Relaxed surfaces of CdSbP (P41)

Miller indices refer to the conventional cell with roughly a = 5.8 Å, c = 21.0 Å. A slab's termination, or an adsorbate's site, needn't be the most stable one. Unless it was free, the lattice is the bulk crystal's, which may come from another functional.

A (001) slab (8 Cd, 8 P and 8 Sb atoms), relaxed in r2SCAN with the first 12 atoms held:
24
Lattice="5.7909 0 0 0 5.7909 0 0 0 33.2197" pbc="T T F"
Cd 0.816 4.686 12.426
Sb 4.734 1.042 12.586
P 5.777 2.775 14.092
Sb 2.72 5.752 14.173
P 1.634 1.871 15.35
Cd 3.678 3.459 15.558
Cd 1.105 0.816 17.662
Sb 4.749 4.734 17.821
P 3.016 5.777 19.328
Sb 0.039 2.72 19.409
P 3.92 1.634 20.586
Cd 2.332 3.678 20.794
Sb 1.326 1.125 7.101
Cd 4.876 5.371 7.784
Sb 0.02 2.957 8.807
P 2.678 0.078 8.962
P 1.814 4.121 10.109
Cd 3.487 2.176 10.354
Cd 4.934 1.077 22.91
Sb 1.132 4.823 23.046
P 0.008 3.045 24.445
Sb 3.132 5.789 24.78
Cd 2.285 2.555 25.583
P 4.404 3.968 25.943

A (110) slab (24 Cd, 24 P and 24 Sb atoms), relaxed in r2SCAN with the first 32 atoms held:
72
Lattice="8.1895 0 0 0 20.9433 0 0 0 27.0731" pbc="T T F"
P 2.478 3.959 11.322
Cd 3.143 14.639 11.334
Cd 6.832 16.742 11.285
Sb 6.705 6.43 11.5
Sb 1.484 16.902 11.479
Cd 5.046 4.167 11.644
Cd 1.358 6.27 11.694
P 5.711 14.431 11.657
Cd 3.94 19.874 12.441
Cd 7.985 1.035 12.847
Sb 0.01 11.666 12.974
P 3.927 9.195 13.105
Sb 1.896 2.782 13.44
P 1.972 18.408 13.442
Sb 6.238 18.489 13.385
P 6.237 13.172 13.461
P 6.047 2.7 13.612
P 2.123 7.936 13.631
Sb 2.199 13.254 13.633
Sb 6.046 8.018 13.688
P 0.167 19.667 13.968
Sb 4.084 1.194 14.1
Cd 4.299 11.506 14.226
Cd 0.155 9.403 14.632
P 6.573 3.959 15.416
Cd 7.238 14.639 15.429
Cd 2.737 16.742 15.38
Sb 2.61 6.43 15.594
Sb 5.579 16.902 15.573
Cd 0.951 4.167 15.739
Cd 5.453 6.27 15.788
P 1.616 14.431 15.751
Sb 5.883 17.51 7.109
P 1.708 14.419 7.63
Cd 3.559 16.094 7.656
Cd 7.639 15.498 7.972
Sb 4.042 11.752 8.575
Sb 6.099 3.219 9.015
Sb 2.176 18.383 9.107
Cd 8.021 19.93 9.339
Sb 2.041 7.841 9.423
P 2.189 13.248 9.408
Sb 6.204 13.346 9.439
Cd 4.106 1.309 9.486
P 2.042 2.838 9.499
P 0.064 9.231 9.531
P 5.959 18.446 9.468
P 4.177 19.708 9.894
P 6.396 8.449 10.021
Sb 8.084 1.654 10.081
Cd 0.21 11.748 10.082
Cd 3.987 9.683 10.514
Cd 0.108 20.155 16.559
Cd 3.885 1.276 16.991
Sb 4.201 12.126 16.992
P 5.888 18.92 17.052
P 8.108 9.237 17.179
P 4.031 19.703 17.542
Sb 6.08 2.875 17.634
P 6.326 7.975 17.605
Cd 8.178 11.78 17.587
P 2.053 13.309 17.574
P 1.906 2.776 17.665
Cd 4.264 9.458 17.734
Sb 2.053 18.312 17.65
Sb 1.919 7.912 17.966
Sb 6.185 13.69 18.059
Sb 0.053 1.28 18.498
Cd 4.645 5.026 19.101
P 2.386 3.948 19.443
Cd 0.536 5.623 19.417
Sb 6.402 7.038 19.964

A (112) slab (24 Cd, 24 P and 24 Sb atoms), relaxed in r2SCAN with the first 24 atoms held:
72
Lattice="8.1895 0 0 0 22.4875 0 0 0 24.5199" pbc="T T F"
Cd 3.94 15.181 11.004
P 1.972 13.45 11.402
Sb 6.238 13.547 11.379
P 8.022 3.501 11.547
P 6.218 2.137 11.579
Sb 1.951 2.193 11.661
P 2.478 20.271 11.793
Cd 7.238 9.216 11.88
P 1.616 8.905 12.104
Cd 7.985 16.992 12.148
Cd 5.046 20.347 12.168
Sb 4.105 5.851 12.324
P 0.167 14.431 12.35
Cd 2.737 11.193 12.6
Sb 5.579 11.271 12.839
Sb 6.705 0.02 12.858
Cd 4.25 3.139 13.045
Cd 1.358 22.288 12.981
P 2.142 7.076 13.326
Sb 1.896 18.403 13.337
Cd 0.204 5.246 13.432
Sb 4.084 16.684 13.373
Sb 6.294 7.089 13.516
P 6.047 18.264 13.467
Sb 2.363 14.694 7.168
Sb 6.198 3.602 7.535
P 5.984 14.8 7.567
P 6.694 21.734 7.92
Cd 8.174 15.934 7.966
P 5.814 10.238 8.072
P 4.213 4.819 8.232
Sb 8.155 7.494 8.237
P 2.39 3.869 8.457
P 4.258 15.703 8.501
Cd 6.656 12.536 8.735
Cd 0.848 21.982 8.706
Cd 3.925 18.199 8.822
Cd 3.584 10.92 8.878
Sb 1.449 12.709 9.028
Cd 5.749 1.284 9.113
Sb 2.82 1.454 9.062
Cd 8.13 4.84 9.28
P 6.337 8.679 9.527
Sb 6.037 19.938 9.474
Sb 0.02 18.19 9.606
Cd 4.446 6.957 9.668
Sb 2.126 8.522 9.671
P 1.997 19.747 9.668
Cd 8.148 13.374 14.777
P 6.048 11.879 15.249
P 2.174 0.656 15.33
P 3.931 2.049 15.378
Sb 2.273 11.631 15.406
Sb 5.979 0.573 15.595
P 6.527 18.775 15.59
Cd 2.991 7.819 15.651
P 5.581 7.524 15.881
Cd 3.946 15.276 15.915
Cd 0.154 2.057 15.99
Cd 1.024 19.204 15.984
Sb 8.144 4.824 16.239
Cd 7.087 9.609 16.152
Cd 4.692 20.419 16.237
P 4.342 12.734 16.353
P 1.788 16.701 16.483
Cd 3.928 4.375 16.582
Sb 8.164 15.282 17.006
P 5.987 5.775 17.153
Sb 5.912 16.949 17.223
Sb 2.306 21.407 17.221
Sb 1.46 9.666 17.289
Sb 1.886 6.089 17.747

A (112) slab (24 Cd, 24 P and 24 Sb atoms), relaxed in r2SCAN with the first 24 atoms held:
72
Lattice="8.1895 0 0 0 22.4875 0 0 0 24.5199" pbc="T T F"
Cd 3.94 15.181 11.004
P 1.972 13.45 11.402
Sb 6.238 13.547 11.379
P 8.022 3.501 11.547
P 6.218 2.137 11.579
Sb 1.951 2.193 11.661
P 2.478 20.271 11.793
Cd 7.238 9.216 11.88
P 1.616 8.905 12.104
Cd 7.985 16.992 12.148
Cd 5.046 20.347 12.168
Sb 4.105 5.851 12.324
P 0.167 14.431 12.35
Cd 2.737 11.193 12.6
Sb 5.579 11.271 12.839
Sb 6.705 0.02 12.858
Cd 4.25 3.139 13.045
Cd 1.358 22.288 12.981
P 2.142 7.076 13.326
Sb 1.896 18.403 13.337
Cd 0.204 5.246 13.432
Sb 4.084 16.684 13.373
Sb 6.294 7.089 13.516
P 6.047 18.264 13.467
Sb 2.311 14.71 7.186
Sb 6.195 3.609 7.524
P 5.904 14.836 7.476
Cd 8.098 15.939 7.942
P 6.681 21.748 7.929
P 5.798 10.284 8.084
P 4.216 4.836 8.235
Sb 8.142 7.512 8.241
P 2.392 3.894 8.474
P 4.209 15.723 8.515
Cd 6.606 12.623 8.691
Cd 0.835 22.002 8.704
Cd 3.905 18.215 8.814
Cd 3.555 10.933 8.877
Sb 1.417 12.716 9.03
Cd 5.736 1.304 9.109
Sb 2.811 1.47 9.056
Cd 8.115 4.851 9.282
P 6.329 8.715 9.522
Sb 6.033 19.941 9.469
Sb 0.013 18.193 9.606
Cd 4.449 6.972 9.677
Sb 2.124 8.524 9.674
P 1.982 19.765 9.664
Cd 8.154 13.382 14.778
P 6.05 11.882 15.248
P 2.168 0.649 15.335
P 3.924 2.045 15.381
Sb 2.275 11.63 15.405
Sb 5.974 0.571 15.593
Cd 2.999 7.819 15.649
P 6.524 18.764 15.595
P 5.587 7.522 15.882
Cd 3.928 15.271 15.91
Cd 0.151 2.052 15.998
Cd 1.011 19.177 15.988
Cd 7.09 9.61 16.146
Sb 8.15 4.818 16.243
Cd 4.696 20.416 16.228
P 4.343 12.733 16.354
P 1.751 16.666 16.467
Cd 3.93 4.373 16.581
Sb 8.13 15.26 17.045
P 5.992 5.77 17.152
Sb 5.89 16.945 17.23
Sb 2.305 21.386 17.212
Sb 1.464 9.662 17.286
Sb 1.893 6.09 17.746

A (103) slab (24 Cd, 24 P and 24 Sb atoms), relaxed in r2SCAN with the first 28 atoms held:
72
Lattice="5.7909 0 0 0 27.2108 0 0 0 27.5537" pbc="T T F"
P 2.775 14.177 11.45
Sb 0.039 0.513 11.647
Cd 2.113 9.059 11.716
Cd 2.332 2.191 11.794
Cd 1.105 25.163 11.997
Sb 1.057 4.616 12.415
Sb 3.071 6.529 12.596
P 5.777 19.969 12.667
Sb 4.734 17.704 13.039
Cd 3.678 21.535 13.077
P 3.92 0.726 13.234
P 1.871 14.093 13.521
Sb 4.749 24.091 13.541
Sb 5.752 12.494 13.606
P 3.016 25.916 13.699
Sb 1.042 9.986 14.142
P 1.634 20.361 14.167
Cd 0.816 16.21 14.59
P 0.014 4.669 14.71
P 4.157 6.215 14.818
Sb 2.72 18.236 14.885
Cd 4.975 2.167 15.118
Cd 3.459 12.949 15.227
Cd 4.686 8.668 15.481
P 2.775 10.48 15.907
Sb 0.039 24.027 16.104
Cd 2.113 5.361 16.173
Cd 2.332 25.704 16.251
Sb 5.329 4.309 6.659
Sb 3.487 9.794 7.783
Cd 1.723 5.616 7.945
Sb 1 8.357 7.871
Cd 0.958 2.332 7.962
P 0.31 23.808 8.214
Sb 4.871 21.586 8.282
Cd 2.222 12.094 8.399
P 3.917 4.515 8.778
Sb 5.69 16.349 8.796
Sb 4.742 0.616 9.033
Cd 4.015 25.058 9.007
P 3.1 2.507 9.336
P 1.533 17.786 9.777
P 1.82 24.046 9.842
Sb 0.811 13.884 9.861
Cd 0.697 20.153 10.07
P 0.092 8.385 10.231
P 4.15 9.838 10.245
Sb 2.923 21.839 10.327
Cd 5.002 5.91 10.651
Cd 3.482 16.602 10.774
Cd 4.59 12.236 11.064
Cd 0.916 21.398 16.42
Sb 1.071 0.931 16.89
Sb 3.108 2.826 17.122
P 5.677 16.127 17.089
Sb 4.303 20.178 17.372
P 3.779 24 17.537
Sb 4.509 13.95 17.632
Cd 3.479 17.451 17.713
P 1.946 10.37 17.978
Sb 0.039 8.765 18.076
P 2.903 22.008 18.127
Sb 1.097 6.203 18.638
Cd 1.062 12.697 18.57
Cd 4.678 26.034 18.711
P 1.31 16.618 18.754
P 5.789 0.979 19.218
P 4.091 2.372 19.378
Cd 3.396 8.749 19.422
Cd 4.492 4.9 19.562
Sb 2.634 14.69 19.712
P 2.773 6.578 20.454
